Relaxed structures from a DFT study of the CsCl-type NiAl(110) / 6.9 F atoms per nm² / CsCl-type NiAl(110) junction

They can include metastable forms and reference structures, such as a clean host or a free molecule. Learned potentials proposed many of the starting structures, and made any amorphous part.

The stack (52 Al, 4 F and 52 Ni atoms), relaxed in r2SCAN under constraints:
108
Lattice="7.0148 0 0 2.3382 8.267 0 0 0 34" pbc="T T F"
Ni 3.507 0 6.5
Al 5.846 0.827 6.5
Ni 1.169 1.653 6.5
Al 3.507 2.48 6.5
Ni 5.846 3.307 6.5
Al 1.169 4.133 6.5
Ni 3.507 4.96 6.5
Al 5.846 5.787 6.5
Ni 8.184 6.614 6.5
Al 3.507 7.44 6.5
Ni 0 0 8.525
Al 2.338 0.827 8.525
Ni 4.676 1.653 8.525
Al 7.015 2.48 8.525
Ni 2.338 3.307 8.525
Al 4.676 4.133 8.525
Ni 7.015 4.96 8.525
Al 2.338 5.787 8.525
Ni 4.676 6.614 8.525
Al 7.015 7.44 8.525
Al 5.85 0.839 10.544
Ni 1.152 1.668 10.53
Al 3.51 2.486 10.522
Ni 3.5 4.963 10.544
Al 3.521 7.43 10.497
Ni 5.873 8.259 10.524
Ni 5.865 3.311 10.57
Al 8.167 4.129 10.57
Al 5.85 5.788 10.567
Ni 8.169 6.611 10.553
Ni 2.388 8.215 12.417
Al 2.346 0.82 12.498
Ni 4.691 1.727 12.492
Ni 2.361 3.244 12.536
Al 2.315 5.724 12.534
Al 4.654 4.174 12.553
Ni 6.954 4.974 12.61
Ni 4.645 6.656 12.56
Al 7.053 7.521 12.669
Al 7.023 2.429 12.763
Al 3.521 2.53 14.536
Ni 5.763 3.575 14.58
Ni 1.149 3.699 14.614
Ni 8.292 6.018 14.596
Al 3.31 7.293 14.561
F 6.928 7.478 14.566
Ni 3.446 4.88 14.677
Al 5.758 5.978 14.698
F 0.998 0.654 15.369
F 3.467 1.019 15.472
Al 6.927 2.393 16.427
F 5.883 0.885 16.562
Ni 6.908 4.831 16.605
Al 2.291 0.599 16.73
Ni 2.201 3.308 16.747
Al 4.588 3.979 16.671
Al 2.199 5.748 16.702
Ni 4.53 6.403 16.719
Al 5.703 0.664 18.394
Ni 1.108 1.607 18.618
Al 3.443 2.359 18.611
Al 5.767 5.67 18.627
Al 3.362 7.334 18.63
Ni 5.804 3.177 18.669
Al 8.068 4.053 18.677
Ni 3.406 4.845 18.663
Ni 8.038 6.494 18.713
Ni 5.7 8.107 18.724
Ni 4.603 1.515 20.572
Ni 2.261 3.193 20.639
Ni 4.553 6.491 20.642
Ni 9.211 8.176 20.574
Al 2.223 0.716 20.667
Al 6.929 2.356 20.663
Al 4.586 4.007 20.661
Ni 6.904 4.842 20.673
Al 2.225 5.681 20.678
Al 6.895 7.32 20.689
Al 5.736 0.706 22.656
Ni 1.067 1.527 22.698
Al 3.417 2.353 22.661
Ni 5.752 3.19 22.685
Al 8.086 4.007 22.681
Ni 3.403 4.84 22.676
Al 5.728 5.668 22.685
Ni 8.062 6.485 22.7
Al 3.382 7.325 22.661
Ni 5.726 8.15 22.702
Al 2.227 0.701 24.699
Ni 4.566 1.528 24.699
Al 6.904 2.355 24.699
Ni 2.227 3.181 24.699
Al 4.566 4.008 24.699
Ni 6.904 4.835 24.699
Al 2.227 5.661 24.699
Ni 4.566 6.488 24.699
Al 6.904 7.315 24.699
Ni 9.242 8.142 24.699
Al 5.735 0.701 26.724
Ni 1.058 1.528 26.724
Al 3.397 2.355 26.724
Ni 5.735 3.181 26.724
Al 8.073 4.008 26.724
Ni 3.397 4.835 26.724
Al 5.735 5.661 26.724
Ni 8.073 6.488 26.724
Al 3.397 7.315 26.724
Ni 5.735 8.142 26.724

The stack (52 Al, 4 F and 52 Ni atoms), relaxed in r2SCAN under constraints:
108
Lattice="7.0148 0 0 2.3382 8.267 0 0 0 34" pbc="T T F"
Ni 3.507 0 6.5
Al 5.846 0.827 6.5
Ni 1.169 1.653 6.5
Al 3.507 2.48 6.5
Ni 5.846 3.307 6.5
Al 1.169 4.133 6.5
Ni 3.507 4.96 6.5
Al 5.846 5.787 6.5
Ni 8.184 6.614 6.5
Al 3.507 7.44 6.5
Ni 0 0 8.525
Al 2.338 0.827 8.525
Ni 4.676 1.653 8.525
Al 7.015 2.48 8.525
Ni 2.338 3.307 8.525
Al 4.676 4.133 8.525
Ni 7.015 4.96 8.525
Al 2.338 5.787 8.525
Ni 4.676 6.614 8.525
Al 7.015 7.44 8.525
Ni 3.517 0.004 10.545
Al 5.842 0.835 10.543
Ni 1.171 1.65 10.529
Al 3.517 2.472 10.538
Ni 5.84 3.307 10.525
Al 5.84 5.791 10.515
Al 3.514 7.436 10.514
Al 8.178 4.139 10.553
Ni 3.482 4.954 10.594
Ni 8.196 6.609 10.604
Ni 0.029 0.016 12.481
Ni 2.355 3.239 12.493
Ni 6.93 4.983 12.487
Ni 4.704 6.631 12.484
Al 2.34 0.795 12.572
Ni 4.684 1.667 12.611
Al 7.049 2.522 12.56
Al 4.671 4.142 12.57
Al 7.029 7.464 12.596
Al 2.353 5.815 12.689
Ni 1.214 1.675 14.519
Ni 5.905 3.292 14.512
F 2.192 5.484 14.45
Ni 3.603 7.55 14.509
Ni 3.539 0.212 14.615
Al 5.991 0.732 14.562
Al 3.51 2.641 14.594
Al 5.761 5.871 14.566
F 7.423 6.31 15.617
F 3.315 4.005 15.809
Al 2.278 5.937 16.217
Ni 4.889 1.658 16.502
Al 7.183 2.672 16.469
Ni 0.163 0.154 16.644
Al 2.431 1.009 16.595
F 8.206 4.342 16.626
Al 4.965 4.388 16.624
Ni 4.571 6.787 16.55
Al 6.878 7.527 16.932
Al 3.589 2.576 18.513
Al 8.153 4.434 18.538
Ni 8.55 6.835 18.546
Al 5.943 0.978 18.58
Ni 1.213 1.857 18.583
Ni 5.896 3.364 18.563
Ni 3.621 5.19 18.585
Ni 5.972 5.985 18.584
Al 3.867 7.629 18.627
Al 7.06 7.578 20.389
Ni 2.432 3.489 20.468
Al 4.794 4.33 20.525
Ni 0.128 0.165 20.555
Al 2.468 1.015 20.563
Ni 4.797 1.83 20.599
Al 7.116 2.667 20.591
Ni 7.098 5.148 20.616
Al 2.442 5.95 20.597
Ni 4.761 6.776 20.693
Ni 3.637 0.169 22.544
Al 5.953 0.989 22.583
Ni 1.269 1.814 22.592
Al 3.594 2.66 22.57
Ni 5.929 3.463 22.597
Al 1.278 4.3 22.573
Ni 3.624 5.132 22.602
Al 5.963 5.953 22.614
Ni 8.274 6.801 22.572
Al 3.605 7.62 22.611
Ni 0.103 0.17 24.605
Al 2.441 0.997 24.605
Ni 4.779 1.824 24.605
Al 7.117 2.65 24.605
Ni 2.441 3.477 24.605
Al 4.779 4.304 24.605
Ni 7.117 5.13 24.605
Al 2.441 5.957 24.605
Ni 4.779 6.784 24.605
Al 7.117 7.611 24.605
Ni 3.61 0.17 26.63
Al 5.948 0.997 26.63
Ni 1.272 1.824 26.63
Al 3.61 2.65 26.63
Ni 5.948 3.477 26.63
Al 1.272 4.304 26.63
Ni 3.61 5.13 26.63
Al 5.948 5.957 26.63
Ni 8.286 6.784 26.63
Al 3.61 7.611 26.63

The stack (51 Al, 4 F and 51 Ni atoms), relaxed in r2SCAN under constraints:
106
Lattice="7.0148 0 0 2.3382 8.267 0 0 0 34" pbc="T T F"
Ni 3.507 0 6.5
Al 5.846 0.827 6.5
Ni 1.169 1.653 6.5
Al 3.507 2.48 6.5
Ni 5.846 3.307 6.5
Al 1.169 4.133 6.5
Ni 3.507 4.96 6.5
Al 5.846 5.787 6.5
Ni 8.184 6.614 6.5
Al 3.507 7.44 6.5
Ni 0 0 8.525
Al 2.338 0.827 8.525
Ni 4.676 1.653 8.525
Al 7.015 2.48 8.525
Ni 2.338 3.307 8.525
Al 4.676 4.133 8.525
Ni 7.015 4.96 8.525
Al 2.338 5.787 8.525
Ni 4.676 6.614 8.525
Al 7.015 7.44 8.525
Ni 1.167 1.657 10.528
Al 3.529 2.476 10.521
Ni 5.868 3.309 10.539
Al 8.17 4.135 10.54
Ni 3.47 4.974 10.542
Al 3.524 7.43 10.495
Al 5.851 0.841 10.553
Al 5.829 5.801 10.55
Ni 8.178 6.612 10.59
Ni 5.879 8.254 10.572
Ni 2.419 8.214 12.416
Al 2.361 0.842 12.518
Ni 2.375 3.288 12.47
Al 4.675 4.165 12.504
Ni 6.945 4.983 12.512
Ni 4.712 1.713 12.551
Ni 4.562 6.635 12.562
Al 7.076 2.444 12.685
Al 2.243 5.711 12.682
Al 7.055 7.521 12.697
Al 3.454 2.563 14.491
Ni 5.85 3.417 14.476
Ni 1.215 4.046 14.498
F 6.682 7.478 14.512
Ni 3.683 4.958 14.566
Al 3.433 7.389 14.634
Al 6.08 5.786 14.685
F 1.187 0.731 15.406
F 8.852 7.164 15.438
Al 7.226 2.127 16.117
Al 2.096 5.653 16.388
F 5.885 0.939 16.475
Ni 2.327 3.292 16.534
Al 4.669 3.729 16.556
Ni 6.933 4.507 16.578
Ni 4.575 6.097 16.569
Al 5.772 0.514 18.263
Al 3.429 2.155 18.394
Al 3.455 7.204 18.4
Al 1.115 3.84 18.548
Ni 3.431 4.7 18.516
Al 5.823 5.517 18.497
Ni 8.112 6.302 18.546
Ni 1.127 1.417 18.554
Ni 5.826 3.037 18.584
Ni 5.774 7.956 18.557
Ni 4.65 1.366 20.388
Ni 2.263 7.99 20.415
Al 2.288 0.539 20.5
Al 6.981 2.186 20.525
Ni 2.317 3.02 20.513
Al 4.62 3.848 20.507
Ni 6.955 4.687 20.542
Al 2.275 5.515 20.517
Ni 4.588 6.32 20.498
Al 6.943 7.165 20.506
Al 5.79 0.545 22.491
Ni 1.128 1.37 22.542
Al 3.476 2.183 22.509
Ni 5.806 3.033 22.529
Al 1.123 3.846 22.532
Ni 3.449 4.672 22.52
Al 5.776 5.51 22.532
Ni 8.11 6.326 22.531
Al 3.433 7.166 22.506
Ni 5.782 7.983 22.532
Al 2.282 0.542 24.542
Ni 4.62 1.368 24.542
Al 6.959 2.195 24.542
Ni 2.282 3.022 24.542
Al 4.62 3.848 24.542
Ni 6.959 4.675 24.542
Al 2.282 5.502 24.542
Ni 4.62 6.328 24.542
Al 6.959 7.155 24.542
Ni 2.282 7.982 24.542
Al 5.789 0.542 26.567
Ni 1.113 1.368 26.567
Al 3.451 2.195 26.567
Ni 5.789 3.022 26.567
Al 1.113 3.848 26.567
Ni 3.451 4.675 26.567
Al 5.789 5.502 26.567
Ni 8.128 6.328 26.567
Al 3.451 7.155 26.567
Ni 5.789 7.982 26.567

The stack (51 Al, 4 F and 51 Ni atoms), relaxed in r2SCAN under constraints:
106
Lattice="7.0148 0 0 2.3382 8.267 0 0 0 34" pbc="T T F"
Ni 3.507 0 6.5
Al 5.846 0.827 6.5
Ni 1.169 1.653 6.5
Al 3.507 2.48 6.5
Ni 5.846 3.307 6.5
Al 1.169 4.133 6.5
Ni 3.507 4.96 6.5
Al 5.846 5.787 6.5
Ni 8.184 6.614 6.5
Al 3.507 7.44 6.5
Ni 0 0 8.525
Al 2.338 0.827 8.525
Ni 4.676 1.653 8.525
Al 7.015 2.48 8.525
Ni 2.338 3.307 8.525
Al 4.676 4.133 8.525
Ni 7.015 4.96 8.525
Al 2.338 5.787 8.525
Ni 4.676 6.614 8.525
Al 7.015 7.44 8.525
Ni 3.538 0.01 10.539
Al 5.849 0.833 10.516
Ni 1.181 1.661 10.516
Al 3.5 2.489 10.535
Ni 5.831 3.312 10.546
Al 8.185 4.144 10.543
Al 5.854 5.792 10.511
Al 3.529 7.432 10.532
Ni 3.483 4.972 10.582
Ni 8.204 6.613 10.642
Ni 0.023 0.042 12.429
Ni 4.704 1.679 12.506
Al 7.065 2.5 12.54
Ni 2.328 3.296 12.534
Ni 6.955 4.948 12.491
Ni 4.766 6.605 12.477
Al 2.338 0.799 12.555
Al 4.625 4.139 12.559
Al 7.012 7.464 12.643
Al 2.342 5.799 12.773
Ni 5.812 3.154 14.425
Ni 3.657 0.505 14.532
Al 6.027 0.73 14.522
Ni 1.222 1.643 14.505
Al 5.77 5.539 14.537
F 2.248 6.17 14.573
Al 3.397 2.963 14.729
F 4.514 6.05 15.699
F 6.966 6.032 15.756
F 2.725 4.27 15.859
Al 2.825 6.056 16.289
Al 7.082 2.754 16.41
Al 2.442 1.032 16.494
Ni 4.828 1.785 16.453
Ni 0.141 0.31 16.618
Al 7.146 7.621 16.633
Ni 8.665 6.843 18.331
Al 3.672 2.82 18.394
Ni 6.009 3.566 18.441
Ni 3.681 0.396 18.486
Al 6.008 1.105 18.522
Ni 1.304 1.96 18.481
Al 8.277 4.48 18.505
Al 3.879 7.642 18.467
Ni 6.135 6.121 18.593
Ni 3.71 5.23 18.651
Al 7.197 7.625 20.38
Ni 0.193 0.229 20.459
Al 2.504 1.085 20.5
Ni 4.826 1.876 20.502
Al 7.166 2.727 20.498
Ni 2.498 3.547 20.478
Al 4.892 4.375 20.489
Al 2.504 6.033 20.527
Ni 7.195 5.18 20.591
Ni 4.847 6.86 20.568
Ni 3.69 0.22 22.495
Al 6.017 1.049 22.498
Ni 1.334 1.886 22.518
Al 3.671 2.711 22.513
Ni 6.002 3.518 22.533
Al 1.345 4.359 22.527
Ni 3.685 5.186 22.528
Al 6.017 6.017 22.541
Ni 8.338 6.856 22.513
Al 3.674 7.678 22.523
Ni 0.174 0.235 24.536
Al 2.512 1.061 24.536
Ni 4.85 1.888 24.536
Al 7.188 2.715 24.536
Ni 2.512 3.541 24.536
Al 4.85 4.368 24.536
Ni 7.188 5.195 24.536
Al 2.512 6.022 24.536
Ni 4.85 6.848 24.536
Al 7.188 7.675 24.536
Ni 3.681 0.235 26.561
Al 6.019 1.061 26.561
Ni 1.343 1.888 26.561
Al 3.681 2.715 26.561
Ni 6.019 3.541 26.561
Al 1.343 4.368 26.561
Ni 3.681 5.195 26.561
Al 6.019 6.022 26.561
Ni 8.358 6.848 26.561
Al 3.681 7.675 26.561

The stack (54 Al, 4 F and 54 Ni atoms), relaxed in r2SCAN under constraints:
112
Lattice="7.0148 0 0 2.3382 8.267 0 0 0 34" pbc="T T F"
Ni 3.507 0 6.5
Al 5.846 0.827 6.5
Ni 1.169 1.653 6.5
Al 3.507 2.48 6.5
Ni 5.846 3.307 6.5
Al 1.169 4.133 6.5
Ni 3.507 4.96 6.5
Al 5.846 5.787 6.5
Ni 8.184 6.614 6.5
Al 3.507 7.44 6.5
Ni 0 0 8.525
Al 2.338 0.827 8.525
Ni 4.676 1.653 8.525
Al 7.015 2.48 8.525
Ni 2.338 3.307 8.525
Al 4.676 4.133 8.525
Ni 7.015 4.96 8.525
Al 2.338 5.787 8.525
Ni 4.676 6.614 8.525
Al 7.015 7.44 8.525
Al 5.837 0.832 10.531
Ni 1.151 1.666 10.548
Ni 3.525 4.964 10.538
Ni 8.19 6.614 10.504
Al 3.506 7.441 10.533
Ni 5.841 8.257 10.528
Al 3.49 2.493 10.552
Ni 5.836 3.3 10.575
Al 1.169 4.131 10.57
Al 5.864 5.766 10.564
Ni 6.995 0.004 12.524
Al 2.31 0.846 12.525
Ni 4.658 1.652 12.54
Al 2.333 5.778 12.53
Ni 4.674 6.61 12.548
Al 7.025 7.42 12.527
Al 7.011 2.477 12.616
Al 4.689 4.12 12.606
Ni 2.319 3.305 12.656
Ni 7.057 4.913 12.674
Ni 3.472 0.055 14.398
Ni 3.457 4.977 14.496
Ni 8.18 6.625 14.525
Al 3.46 7.427 14.536
Al 5.827 0.831 14.558
Ni 1.215 1.622 14.639
Al 3.529 2.521 14.648
Al 5.841 5.825 14.554
Ni 5.899 3.294 14.685
Al 1.211 4.165 14.85
F 5.457 5.867 16.356
Al 2.426 0.752 16.589
Ni 4.709 2.049 16.639
Al 7.092 2.382 16.741
Ni 2.463 5.487 16.724
Al 4.608 4.293 16.819
Al 7.679 7.009 16.775
Ni 2.374 3.043 16.978
Ni 7.323 4.662 17.223
F 3.81 7.565 17.176
F 6.181 7.967 17.151
F 6.196 0.265 17.253
Ni 5.967 3.091 18.845
Al 3.676 2.225 18.947
Ni 3.641 4.718 19.024
Al 3.653 7.135 18.978
Al 6.03 0.628 19.085
Ni 1.365 1.476 19.073
Al 1.364 3.862 19.083
Al 6.023 5.514 19.126
Ni 8.335 6.271 19.085
Ni 6.037 7.983 19.292
Ni 4.833 1.42 21.039
Al 7.173 2.246 21.036
Al 4.852 3.879 21.02
Ni 2.529 8.022 20.986
Al 2.495 0.6 21.081
Ni 2.536 3.067 21.055
Ni 7.202 4.689 21.112
Al 2.516 5.538 21.083
Ni 4.837 6.375 21.062
Al 7.222 7.17 21.116
Al 6.024 0.583 23.066
Ni 1.341 1.41 23.089
Al 3.689 2.233 23.086
Ni 6.027 3.065 23.061
Al 1.355 3.879 23.101
Ni 3.689 4.708 23.074
Al 6.012 5.539 23.09
Ni 8.359 6.364 23.124
Al 3.674 7.198 23.078
Ni 6.016 8.017 23.116
Al 2.511 0.578 25.108
Ni 4.85 1.405 25.108
Al 7.188 2.232 25.108
Ni 2.511 3.058 25.108
Al 4.85 3.885 25.108
Ni 7.188 4.712 25.108
Al 2.511 5.538 25.108
Ni 4.85 6.365 25.108
Al 7.188 7.192 25.108
Ni 2.511 8.019 25.108
Al 6.019 0.578 27.133
Ni 1.342 1.405 27.133
Al 3.681 2.232 27.133
Ni 6.019 3.058 27.133
Al 1.342 3.885 27.133
Ni 3.681 4.712 27.133
Al 6.019 5.538 27.133
Ni 8.357 6.365 27.133
Al 3.681 7.192 27.133
Ni 6.019 8.019 27.133

The stack (50 Al, 4 F and 50 Ni atoms), relaxed in r2SCAN under constraints:
104
Lattice="7.0148 0 0 2.3382 8.267 0 0 0 34" pbc="T T F"
Ni 3.507 0 6.5
Al 5.846 0.827 6.5
Ni 1.169 1.653 6.5
Al 3.507 2.48 6.5
Ni 5.846 3.307 6.5
Al 1.169 4.133 6.5
Ni 3.507 4.96 6.5
Al 5.846 5.787 6.5
Ni 8.184 6.614 6.5
Al 3.507 7.44 6.5
Ni 0 0 8.525
Al 2.338 0.827 8.525
Ni 4.676 1.653 8.525
Al 7.015 2.48 8.525
Ni 2.338 3.307 8.525
Al 4.676 4.133 8.525
Ni 7.015 4.96 8.525
Al 2.338 5.787 8.525
Ni 4.676 6.614 8.525
Al 7.015 7.44 8.525
Ni 3.504 0.008 10.514
Al 5.837 0.839 10.545
Ni 1.17 1.665 10.547
Ni 5.876 3.308 10.518
Ni 3.476 4.955 10.543
Al 5.817 5.798 10.516
Ni 8.179 6.588 10.539
Al 3.5 7.433 10.537
Al 3.518 2.466 10.564
Al 1.185 4.118 10.578
Ni 9.338 8.266 12.426
Al 4.672 4.092 12.495
Ni 6.938 4.992 12.461
Ni 4.634 6.585 12.54
Al 7 7.459 12.541
Al 2.353 0.772 12.577
Ni 4.715 1.64 12.579
Ni 2.402 3.226 12.624
Al 7.081 2.463 12.663
Al 2.294 5.815 12.676
Ni 5.877 3.368 14.444
Ni 8.159 4.59 14.472
Ni 3.588 4.797 14.466
Al 5.796 5.724 14.518
Al 2.58 2.606 14.974
F 1.343 1.316 15.424
F 6.388 7.076 15.55
F 8.615 8.195 15.611
Al 6.7 1.685 16.001
Al 8.073 6.501 16.05
F 3.614 1.598 16.113
Al 4.703 3.861 16.419
Ni 7.059 4.123 16.498
Ni 2.44 4.608 16.55
Al 3.616 1.564 18.087
Al 3.594 6.507 18.246
Ni 6.028 2.415 18.278
Al 1.353 3.253 18.339
Ni 8.208 5.829 18.348
Ni 1.299 0.74 18.517
Ni 3.71 4.009 18.544
Al 5.976 4.968 18.473
Ni 5.905 7.426 18.538
Al 8.293 8.24 18.454
Ni 4.765 0.808 20.403
Al 7.135 1.611 20.408
Ni 2.487 2.422 20.386
Al 4.846 3.235 20.433
Ni 7.176 4.066 20.406
Al 2.446 4.923 20.394
Ni 4.763 5.732 20.433
Al 7.132 6.57 20.434
Ni 2.456 7.374 20.424
Al 4.781 8.215 20.444
Ni 1.291 0.795 22.446
Al 3.634 1.61 22.439
Ni 5.982 2.432 22.447
Al 1.309 3.261 22.431
Ni 3.637 4.093 22.44
Al 5.979 4.911 22.434
Ni 8.315 5.749 22.444
Al 3.627 6.572 22.448
Ni 5.964 7.381 22.448
Al 8.302 8.228 22.426
Ni 4.808 0.789 24.459
Al 7.146 1.615 24.459
Ni 2.469 2.442 24.459
Al 4.808 3.269 24.459
Ni 7.146 4.095 24.459
Al 2.469 4.922 24.459
Ni 4.808 5.749 24.459
Al 7.146 6.575 24.459
Ni 2.469 7.402 24.459
Al 4.808 8.229 24.459
Ni 1.3 0.789 26.484
Al 3.639 1.615 26.484
Ni 5.977 2.442 26.484
Al 1.3 3.269 26.484
Ni 3.639 4.095 26.484
Al 5.977 4.922 26.484
Ni 8.315 5.749 26.484
Al 3.639 6.575 26.484
Ni 5.977 7.402 26.484
Al 8.315 8.229 26.484

One of the parted halves (29 Al, 4 F and 29 Ni atoms), relaxed in r2SCAN with the first 20 atoms held:
62
Lattice="7.0148 0 0 2.3382 8.267 0 0 0 34" pbc="T T F"
Ni 0.073 0.089 24.731
Al 2.411 0.916 24.731
Ni 4.749 1.742 24.731
Al 7.087 2.569 24.731
Ni 2.411 3.396 24.731
Al 4.749 4.222 24.731
Ni 7.087 5.049 24.731
Al 2.411 5.876 24.731
Ni 4.749 6.703 24.731
Al 7.087 7.529 24.731
Ni 3.58 0.089 26.756
Al 5.918 0.916 26.756
Ni 1.242 1.742 26.756
Al 3.58 2.569 26.756
Ni 5.918 3.396 26.756
Al 1.242 4.222 26.756
Ni 3.58 5.049 26.756
Al 5.918 5.876 26.756
Ni 8.257 6.703 26.756
Al 3.58 7.529 26.756
F 1.418 2.393 15.517
F 6.132 3.752 15.487
F 3.517 4.594 15.562
F 8.08 5.865 15.58
Al 2.286 1.067 16.533
Al 6.866 2.368 16.481
Al 2.632 5.938 16.488
Al 5.02 4.582 16.662
Al 7.124 7.098 16.696
Ni 4.729 1.229 16.829
Ni 0.059 0.022 16.924
Ni 4.726 7.009 16.892
Al 3.53 2.582 18.519
Ni 5.857 3.291 18.575
Al 8.152 4.258 18.634
Ni 6.01 5.811 18.569
Ni 3.527 0.081 18.743
Ni 1.175 1.796 18.672
Ni 3.565 5.081 18.653
Ni 8.356 6.644 18.736
Al 5.902 0.855 18.779
Al 3.584 7.542 18.816
Ni 2.415 3.39 20.612
Al 4.781 4.237 20.609
Al 2.389 0.935 20.7
Ni 4.704 1.762 20.659
Al 7.068 2.585 20.695
Ni 7.097 5.063 20.699
Al 2.432 5.853 20.733
Ni 4.793 6.675 20.687
Al 7.075 7.492 20.667
Ni 0.052 0.087 20.757
Ni 3.582 0.092 22.706
Al 5.896 0.932 22.714
Ni 1.221 1.726 22.727
Al 3.565 2.577 22.694
Ni 5.911 3.407 22.702
Al 1.25 4.216 22.693
Ni 3.604 5.036 22.711
Al 5.931 5.873 22.719
Ni 8.267 6.717 22.734
Al 3.598 7.515 22.716

One of the parted halves (29 Al, 3 F and 29 Ni atoms), relaxed in r2SCAN with the first 20 atoms held:
61
Lattice="7.0148 0 0 2.3382 8.267 0 0 0 34" pbc="T T F"
Ni 0.073 0.089 24.731
Al 2.411 0.916 24.731
Ni 4.749 1.742 24.731
Al 7.087 2.569 24.731
Ni 2.411 3.396 24.731
Al 4.749 4.222 24.731
Ni 7.087 5.049 24.731
Al 2.411 5.876 24.731
Ni 4.749 6.703 24.731
Al 7.087 7.529 24.731
Ni 3.58 0.089 26.756
Al 5.918 0.916 26.756
Ni 1.242 1.742 26.756
Al 3.58 2.569 26.756
Ni 5.918 3.396 26.756
Al 1.242 4.222 26.756
Ni 3.58 5.049 26.756
Al 5.918 5.876 26.756
Ni 8.257 6.703 26.756
Al 3.58 7.529 26.756
F 1.46 2.407 15.535
F 6.132 3.757 15.5
F 8.064 5.862 15.597
Al 2.302 1.022 16.538
Al 6.905 2.387 16.495
Al 2.546 5.99 16.604
Al 7.078 7.144 16.696
Ni 4.746 1.274 16.82
Al 5.146 4.626 16.767
Ni 4.672 6.927 16.821
Ni 0.035 0.058 16.931
Al 3.536 2.57 18.508
Ni 5.889 3.278 18.611
Al 8.142 4.259 18.639
Ni 3.529 5.018 18.592
Ni 6.004 5.846 18.632
Ni 3.493 0.071 18.692
Ni 1.181 1.779 18.685
Ni 8.34 6.664 18.742
Al 5.887 0.854 18.788
Al 3.584 7.517 18.798
Ni 2.418 3.383 20.604
Al 4.778 4.245 20.597
Ni 0.057 0.076 20.748
Al 2.394 0.927 20.696
Ni 4.707 1.769 20.664
Al 7.074 2.58 20.707
Ni 7.103 5.064 20.717
Al 2.433 5.845 20.722
Ni 4.779 6.68 20.696
Al 7.062 7.501 20.669
Ni 3.588 0.108 22.715
Al 5.9 0.932 22.711
Ni 1.226 1.727 22.726
Al 3.569 2.582 22.693
Ni 5.916 3.416 22.707
Al 1.256 4.216 22.695
Ni 3.608 5.037 22.706
Al 5.931 5.882 22.72
Ni 8.265 6.718 22.731
Al 3.597 7.517 22.717

One of the parted halves (33 Al, 4 F and 33 Ni atoms), relaxed in r2SCAN with the first 20 atoms held:
70
Lattice="7.0148 0 0 2.3382 8.267 0 0 0 34" pbc="T T F"
Ni 0.073 0.089 24.731
Al 2.411 0.916 24.731
Ni 4.749 1.742 24.731
Al 7.087 2.569 24.731
Ni 2.411 3.396 24.731
Al 4.749 4.222 24.731
Ni 7.087 5.049 24.731
Al 2.411 5.876 24.731
Ni 4.749 6.703 24.731
Al 7.087 7.529 24.731
Ni 3.58 0.089 26.756
Al 5.918 0.916 26.756
Ni 1.242 1.742 26.756
Al 3.58 2.569 26.756
Ni 5.918 3.396 26.756
Al 1.242 4.222 26.756
Ni 3.58 5.049 26.756
Al 5.918 5.876 26.756
Ni 8.257 6.703 26.756
Al 3.58 7.529 26.756
F 4.284 6.05 13.307
F 7.108 5.316 13.444
F 2.561 3.669 13.459
Al 7.92 3.858 14.206
Al 5.54 5.683 14.423
Al 3.465 2.387 14.531
Al 5.806 0.548 14.62
Ni 3.428 7.484 14.695
Ni 3.436 0.012 14.903
Ni 0.997 1.567 14.854
Ni 5.791 3.001 14.885
F 1.673 4.982 15.406
Al 2.519 5.969 16.621
Ni 4.758 6.685 16.578
Ni 7.013 0.059 16.719
Al 2.332 0.981 16.71
Ni 4.723 1.677 16.728
Al 4.981 4.293 16.701
Al 7.081 2.523 16.769
Al 7.014 7.441 16.791
Al 3.533 2.64 18.625
Ni 3.602 5.069 18.588
Ni 6.009 5.895 18.597
Ni 8.395 6.709 18.63
Ni 3.537 0.199 18.678
Al 5.904 0.908 18.723
Ni 1.208 1.766 18.741
Ni 5.923 3.371 18.719
Al 8.196 4.299 18.69
Al 3.667 7.521 18.687
Al 7.085 7.504 20.616
Ni 0.079 0.076 20.692
Al 2.407 0.934 20.721
Ni 4.732 1.77 20.688
Al 7.084 2.578 20.737
Ni 2.414 3.418 20.68
Al 4.764 4.267 20.654
Ni 7.088 5.064 20.712
Al 2.439 5.877 20.687
Ni 4.789 6.708 20.671
Ni 3.6 0.091 22.702
Al 5.915 0.915 22.702
Ni 1.236 1.735 22.744
Al 3.573 2.575 22.707
Ni 5.904 3.397 22.731
Al 1.241 4.228 22.705
Ni 3.586 5.044 22.721
Al 5.923 5.883 22.713
Ni 8.261 6.714 22.703
Al 3.595 7.522 22.701

One of the parted halves (24 Al and 24 Ni atoms), relaxed in r2SCAN with the first 20 atoms held:
48
Lattice="7.0148 0 0 2.3382 8.267 0 0 0 34" pbc="T T F"
Ni 3.507 0 6.5
Al 5.846 0.827 6.5
Ni 1.169 1.653 6.5
Al 3.507 2.48 6.5
Ni 5.846 3.307 6.5
Al 1.169 4.133 6.5
Ni 3.507 4.96 6.5
Al 5.846 5.787 6.5
Ni 8.184 6.614 6.5
Al 3.507 7.44 6.5
Ni 0 0 8.525
Al 2.338 0.827 8.525
Ni 4.676 1.653 8.525
Al 7.015 2.48 8.525
Ni 2.338 3.307 8.525
Al 4.676 4.133 8.525
Ni 7.015 4.96 8.525
Al 2.338 5.787 8.525
Ni 4.676 6.614 8.525
Al 7.015 7.44 8.525
Al 5.839 0.829 10.533
Ni 1.173 1.654 10.519
Al 3.509 2.486 10.541
Ni 5.838 3.312 10.526
Al 8.183 4.145 10.542
Al 5.861 5.782 10.527
Al 3.507 7.44 10.514
Ni 3.491 4.975 10.599
Ni 8.201 6.608 10.613
Ni 5.851 8.264 10.553
Ni 0.011 0.027 12.484
Ni 4.686 1.663 12.548
Al 7.015 2.483 12.519
Ni 2.333 3.344 12.532
Ni 4.73 6.624 12.457
Al 2.332 0.834 12.551
Al 4.66 4.145 12.591
Ni 7.024 4.984 12.556
Al 7.066 7.436 12.652
Al 2.394 5.846 12.764
Ni 3.546 7.484 14.405
Ni 3.474 0.056 14.45
Ni 1.206 1.691 14.463
Ni 5.876 3.312 14.451
Al 8.116 4.057 14.546
Al 5.924 0.797 14.593
Al 3.551 2.49 14.616
Al 5.59 5.813 14.583
